Relaxed crystal structures

Y5Ni2 (C2/c), relaxed in PBEsol:
{"group": "C2/c", "cell": {"a": 16.127, "b": 6.309, "c": 6.761, "beta": 96.28}, "sites": [["Y", "4e", 0, 0.065, 0.25], ["Y", "8f", 0.0956, 0.3916, 0.9222], ["Y", "8f", 0.2161, 0.0666, 0.3129], ["Ni", "8f", 0.1099, 0.2047, 0.5684]]}

Ti5Te4 (I4/m), relaxed in PBEsol:
{"group": "I4/m", "cell": {"a": 10.081, "c": 3.657}, "sites": [["Ti", "2a", 0, 0, 0], ["Ti", "8h", 0.3125, 0.3749, 0], ["Te", "8h", 0.0564, 0.2811, 0]]}
